Relaxed structures: P-1 Mg2V2O7(001) on I-42d CuGaS2(110)

3 cells of Mg2V2O7(001) on 2 of CuGaS2(110), with [110] along [1-11]; the film is strained by +4.7% and −4.4% in the plane and −0.1% along its normal. The learned potential PET-MAD placed the film on the substrate, for up to three pairs of terminations. DFT then relaxed up to 6 Å on each side of the interface, with the rest of the substrate held and the rest of the film rigid, and the same atoms of each slab alone.

The interface (24 Cu, 24 Ga, 24 Mg, 84 O, 48 S and 24 V atoms), relaxed in r2SCAN+rVV10:
228
Lattice="6.4373 0 0 2.3081 12.1945 0 0 0 56" pbc="T T F"
S 3.248 2.337 6.95
S 7.621 8.434 6.95
S 5.389 5.406 7.274
S 3.324 11.504 7.274
Ga 2.928 0.373 7.795
Cu 5.068 3.237 7.803
Ga 7.301 6.471 7.795
Cu 3.003 9.334 7.803
Cu 2.353 2.87 8.971
Cu 6.726 8.968 8.971
S 2.195 5.25 9.149
Ga 4.312 6.092 9.147
S 6.568 11.347 9.149
Ga 8.684 12.189 9.147
S 6.526 2.283 9.182
S 4.461 8.38 9.182
S 3.263 2.287 11.016
Ga 5.424 3.061 11.026
S 5.42 5.346 11.033
Cu 7.58 6.093 11.011
S 7.636 8.384 11.016
Ga 3.359 9.158 11.026
S 3.355 11.443 11.033
Cu 5.516 12.19 11.011
Cu 0 0 12.902
S 6.467 2.285 12.903
Ga 2.186 3.049 12.902
S 2.218 5.337 12.9
Cu 4.373 6.097 12.902
S 4.402 8.382 12.903
Ga 6.559 9.146 12.902
S 6.59 11.434 12.9
Ga 3.219 0 14.778
S 3.25 2.288 14.779
Cu 5.405 3.049 14.778
S 5.434 5.334 14.776
Ga 1.154 6.097 14.778
S 7.623 8.385 14.779
Cu 3.34 9.146 14.778
S 3.37 11.431 14.776
Ga 0 0 16.653
S 6.469 2.288 16.652
Cu 2.186 3.049 16.653
S 2.216 5.334 16.655
Ga 4.373 6.097 16.653
S 4.404 8.385 16.652
Cu 6.559 9.146 16.653
S 6.588 11.431 16.655
Cu 3.219 0 18.529
S 3.248 2.285 18.527
Ga 5.405 3.049 18.529
S 5.436 5.337 18.531
Cu 1.154 6.097 18.529
S 7.621 8.382 18.527
Ga 3.34 9.146 18.529
S 3.372 11.434 18.531
Cu 0 0 20.405
S 6.467 2.285 20.407
Ga 2.186 3.049 20.405
S 2.218 5.337 20.403
Cu 4.373 6.097 20.405
S 4.402 8.382 20.407
Ga 6.559 9.146 20.405
S 6.59 11.434 20.403
Ga 3.219 0 22.281
S 3.25 2.288 22.282
Cu 5.405 3.049 22.281
S 5.434 5.334 22.279
Ga 1.154 6.097 22.281
S 7.623 8.385 22.282
Cu 3.34 9.146 22.281
S 3.37 11.431 22.279
Ga 6.434 0.003 24.145
S 6.456 2.288 24.139
Cu 2.167 3.07 24.146
S 4.409 8.4 24.138
S 6.601 11.401 24.143
S 2.23 5.354 24.166
Ga 4.387 6.117 24.157
Cu 6.592 9.1 24.218
Cu 3.307 0.011 26.024
S 3.195 2.287 26.03
Ga 5.341 3.077 25.975
S 5.513 5.34 25.99
Ga 3.315 9.152 26.006
S 3.412 11.444 26.006
Cu 1.258 6.005 26.147
S 7.634 8.329 26.129
Cu 6.071 0.179 27.375
Ga 6.446 9.429 27.744
Cu 4.383 6.08 27.779
S 4.438 8.354 27.79
S 6.35 2.366 27.883
Ga 2.172 2.983 27.977
S 2.301 5.224 28.006
S 6.441 11.6 28.032
O 2.941 1.983 29.461
O 5.859 5.728 29.629
O 2.449 9.456 29.692
O 6.281 9.192 29.765
Mg 4.364 9.767 30.06
Mg 4.949 2.015 30.159
Mg 1.368 5.872 30.282
O 0.424 1.424 30.386
O 3.32 5.939 30.619
V 1.981 1.083 30.701
V 7.676 9.12 30.748
V 4.801 5.293 30.872
O 4.38 11.606 30.869
O 4.732 3.619 31.327
O 1.216 4.264 31.449
O 4.527 0.589 31.507
O 7.722 7.565 31.473
O 4.228 8.594 31.633
O 7.778 10.187 32.167
O 2.196 1.77 32.361
O 5.299 6.016 32.446
V 1.658 3.467 32.814
V 7.364 11.83 32.754
V 4.597 7.625 32.902
Mg 4.881 4.047 33.507
Mg 1.933 0.042 33.62
O 6.387 0.326 33.569
O 2.877 4.337 33.631
Mg 7.79 8.051 33.554
O 6.732 3.366 33.818
O 5.824 8.425 33.755
O 3.225 7.461 33.892
O 6.095 11.6 33.85
O 4.553 2.343 34.754
O 7.479 6.394 34.765
O 3.957 10.516 34.767
O 4.883 5.48 35.045
O 7.814 9.58 34.99
O 1.941 1.45 35.055
Mg 6.415 1.749 35.154
Mg 2.893 5.814 35.154
Mg 5.808 9.879 35.154
V 3.249 2.211 35.83
V 6.164 6.276 35.83
V 2.642 10.341 35.83
O 2.843 3.87 36.446
O 5.758 7.935 36.446
O 8.673 12 36.446
O 3.667 1.311 37.14
O 6.388 2.264 37.143
O 6.582 5.375 37.14
O 2.866 6.329 37.143
O 3.059 9.44 37.14
O 5.781 10.394 37.143
V 6.442 0.748 37.979
V 2.92 4.813 37.979
V 5.835 8.877 37.979
Mg 6.247 3.871 38.429
Mg 2.724 7.936 38.429
Mg 5.639 12 38.429
O 1.504 0.557 38.643
O 4.42 4.622 38.643
O 7.335 8.687 38.643
O 1.762 3.922 38.995
O 4.677 7.987 38.995
O 7.592 12.051 38.995
O 6.186 2.182 39.691
O 2.664 6.247 39.691
O 5.579 10.312 39.691
O 3.528 1.482 40.041
O 6.443 5.547 40.041
O 2.921 9.611 40.041
Mg 1.701 2.24 40.258
Mg 4.616 6.305 40.258
Mg 7.532 10.369 40.258
V 5.027 1.294 40.709
V 1.505 5.359 40.709
V 4.42 9.423 40.709
O 1.368 0.734 41.548
O 1.56 3.843 41.547
O 4.283 4.798 41.548
O 4.475 7.908 41.547
O 7.198 8.863 41.548
O 7.39 11.973 41.547
O 5.101 2.239 42.236
O 1.578 6.304 42.236
O 4.494 10.369 42.236
V 4.7 3.898 42.859
V 7.616 7.963 42.859
V 4.093 12.027 42.859
Mg 5.056 0.296 43.534
Mg 1.533 4.361 43.534
Mg 4.449 8.426 43.534
O 3.074 0.589 43.681
O 5.989 4.654 43.681
O 2.467 8.719 43.681
O 3.401 3.765 43.928
O 6.316 7.83 43.928
O 2.793 11.895 43.928
O 1.249 2.715 44.807
O 4.164 6.78 44.807
O 7.079 10.845 44.807
O 5.062 1.779 44.984
O 1.54 5.844 44.984
O 4.455 9.909 44.984
Mg 3.08 2.028 45.21
Mg 5.995 6.093 45.21
Mg 2.473 10.158 45.21
V 6.314 2.591 45.798
V 2.792 6.656 45.798
V 5.708 10.721 45.798
O 2.907 0.156 46.384
O 5.822 4.221 46.384
O 2.3 8.286 46.384
O 6.738 1.695 47.093
O 3.216 5.759 47.093
O 6.131 9.824 47.093
O 3.233 2.537 47.411
O 6.148 6.602 47.411
O 2.626 10.667 47.411
V 3.196 0.914 48.01
V 6.111 4.979 48.01
V 2.589 9.044 48.01
Mg 0.109 0.202 48.306
Mg 3.024 4.267 48.306
Mg 5.939 8.332 48.306
O 4.642 0.444 48.691
O 1.119 4.509 48.691
O 4.035 8.574 48.691
O 1.924 0.564 49.024
O 4.839 4.629 49.024
O 7.754 8.694 49.024

The strained slab of P-1 Mg2V2O7(001) alone (24 Mg, 84 O and 24 V atoms), relaxed in r2SCAN+rVV10:
132
Lattice="6.4373 0 0 2.3081 12.1945 0 0 0 33.6" pbc="T T F"
O 3.096 1.489 7.117
O 6.012 5.557 7.117
O 2.489 9.617 7.117
O 0.381 1.606 7.46
O 3.296 5.673 7.461
O 6.211 9.735 7.461
Mg 4.911 1.86 7.831
Mg 1.389 5.925 7.833
Mg 4.304 9.988 7.832
V 1.83 1.139 8.14
V 4.745 5.206 8.14
V 7.66 9.269 8.141
O 4.71 3.581 8.747
O 4.104 11.71 8.748
O 7.626 7.645 8.751
O 1.197 4.431 9.049
O 4.718 0.369 9.05
O 4.111 8.497 9.05
O 2.112 1.91 9.757
O 5.027 5.975 9.758
O 7.943 10.041 9.757
V 1.623 3.54 10.348
V 4.538 7.605 10.35
V 7.453 11.671 10.349
Mg 1.945 0.028 10.94
Mg 4.86 4.093 10.94
Mg 7.775 8.157 10.94
O 6.402 0.285 11.159
O 2.88 4.349 11.159
O 5.795 8.414 11.159
O 6.692 3.415 11.343
O 3.17 7.481 11.345
O 6.085 11.546 11.344
O 4.543 2.361 12.216
O 7.458 6.426 12.216
O 3.936 10.491 12.216
O 1.957 1.47 12.462
O 4.872 5.534 12.463
O 7.787 9.599 12.462
Mg 6.405 1.764 12.609
Mg 2.883 5.829 12.609
Mg 5.798 9.893 12.609
V 3.238 2.226 13.285
V 6.153 6.291 13.285
V 2.631 10.356 13.285
O 2.833 3.885 13.901
O 5.748 7.95 13.901
O 8.663 12.015 13.901
O 3.656 1.325 14.595
O 6.378 2.279 14.598
O 6.571 5.39 14.595
O 2.856 6.343 14.598
O 3.049 9.455 14.595
O 5.771 10.408 14.598
V 6.432 0.763 15.434
V 2.91 4.827 15.434
V 5.825 8.892 15.434
Mg 6.236 3.885 15.884
Mg 2.714 7.95 15.884
Mg 5.629 12.015 15.884
O 1.494 0.572 16.098
O 4.409 4.637 16.098
O 7.324 8.701 16.098
O 1.752 3.937 16.45
O 4.667 8.001 16.45
O 7.582 12.066 16.45
O 6.176 2.197 17.146
O 2.654 6.262 17.146
O 5.569 10.327 17.146
O 3.518 1.497 17.496
O 6.433 5.561 17.496
O 2.91 9.626 17.496
Mg 1.691 2.255 17.713
Mg 4.606 6.319 17.713
Mg 7.521 10.384 17.713
V 5.017 1.308 18.165
V 1.494 5.373 18.165
V 4.41 9.438 18.165
O 1.357 0.748 19.003
O 1.549 3.858 19.003
O 4.272 4.813 19.003
O 4.464 7.923 19.003
O 7.188 8.878 19.003
O 7.38 11.988 19.003
O 5.09 2.254 19.691
O 1.568 6.319 19.691
O 4.483 10.383 19.691
V 4.69 3.913 20.314
V 7.605 7.978 20.314
V 4.083 12.042 20.314
Mg 5.045 0.311 20.989
Mg 1.523 4.376 20.989
Mg 4.438 8.441 20.989
O 3.064 0.604 21.136
O 5.979 4.668 21.136
O 2.457 8.733 21.136
O 3.39 3.78 21.383
O 6.305 7.845 21.383
O 2.783 11.91 21.383
O 1.239 2.73 22.262
O 4.154 6.795 22.262
O 7.069 10.86 22.262
O 5.052 1.794 22.439
O 1.53 5.859 22.439
O 4.445 9.924 22.439
Mg 3.069 2.043 22.665
Mg 5.985 6.108 22.665
Mg 2.462 10.173 22.665
V 6.304 2.606 23.253
V 2.782 6.671 23.253
V 5.697 10.736 23.253
O 2.897 0.171 23.839
O 5.812 4.236 23.839
O 2.29 8.301 23.839
O 6.728 1.709 24.548
O 3.206 5.774 24.548
O 6.121 9.839 24.548
O 3.222 2.552 24.866
O 6.138 6.617 24.866
O 2.615 10.681 24.866
V 3.185 0.929 25.465
V 6.101 4.994 25.465
V 2.578 9.059 25.465
Mg 0.098 0.217 25.761
Mg 3.014 4.282 25.761
Mg 5.929 8.347 25.761
O 4.631 0.459 26.146
O 1.109 4.524 26.146
O 4.024 8.588 26.146
O 1.913 0.579 26.479
O 4.829 4.644 26.479
O 7.744 8.709 26.479
